Relaxed surfaces of Nb3B2 (P4/mbm)

Miller indices refer to the conventional cell with roughly a = 6.2 Å, c = 3.3 Å. A slab's termination, or an adsorbate's site, needn't be the most stable one. Unless it was free, the lattice is the bulk crystal's, which may come from another functional.

A (101) slab (32 B and 48 Nb atoms), relaxed in r2SCAN:
80
Lattice="6.2059 0 0 0 14.0539 0 0 0 26.841" pbc="T T F"
Nb 5.027 11.224 7.584
Nb 1.997 10.397 7.974
B 5.521 13.392 8.2
B 5.539 6.432 8.272
Nb 3.128 12.825 8.256
Nb 3.2 5.553 8.388
B 0.639 12.306 8.599
B 0.664 5.431 8.683
Nb 4.281 8.321 8.895
Nb 4.288 1.291 8.955
Nb 1.044 0.513 9.337
Nb 1.064 7.576 9.3
B 3.756 10.716 9.486
Nb 6.2 3.178 9.571
B 3.766 3.592 9.558
Nb 0.002 10.135 9.764
B 2.45 2.481 10.032
B 2.464 9.521 10.071
Nb 5.084 5.562 10.382
Nb 5.084 12.624 10.39
Nb 1.986 4.839 10.692
Nb 1.988 11.879 10.732
B 5.542 0.958 10.928
B 5.55 7.95 10.93
Nb 3.103 0.353 11.219
Nb 3.114 7.368 11.21
B 0.665 6.817 11.534
B 0.651 13.838 11.548
Nb 4.2 2.877 11.784
Nb 4.207 9.917 11.763
Nb 1.094 2.115 12.147
Nb 1.111 9.138 12.176
B 3.747 5.199 12.407
B 3.75 12.247 12.406
Nb -0.001 4.633 12.693
Nb 6.202 11.669 12.715
B 2.453 4.046 13.002
B 2.449 11.091 13.006
Nb 5.104 0.155 13.222
Nb 5.105 7.161 13.212
Nb 2.001 6.382 13.619
Nb 2.002 13.43 13.629
B 5.556 2.491 13.839
B 5.552 9.5 13.835
Nb 3.102 1.904 14.148
Nb 3.099 8.922 14.126
B 0.644 1.338 14.434
B 0.647 8.344 14.435
Nb 4.197 4.422 14.694
Nb 4.214 11.453 14.665
Nb 1.097 3.66 15.057
Nb 1.105 10.674 15.079
B 3.754 6.753 15.293
B 3.768 13.773 15.307
Nb 0 6.184 15.622
Nb 0.011 13.223 15.631
B 2.439 5.579 15.913
B 2.447 12.641 15.911
Nb 5.089 1.698 16.149
Nb 5.091 8.711 16.109
Nb 1.981 0.975 16.459
Nb 1.981 7.967 16.451
B 5.553 4.056 16.809
B 5.567 11.07 16.77
Nb 3.105 10.455 17.077
B 0.663 2.945 17.283
Nb 3.097 3.358 17.27
B 0.653 9.875 17.355
Nb 4.147 6.024 17.504
Nb 4.167 13.015 17.541
Nb 1.185 5.246 17.886
Nb 1.178 12.27 17.946
B 3.767 1.106 18.158
B 3.742 8.285 18.242
Nb 0.097 0.984 18.453
B 2.436 0.105 18.569
B 2.418 7.199 18.641
Nb 0.025 7.766 18.585
Nb 5.1 10.193 18.867
Nb 1.924 9.366 19.257
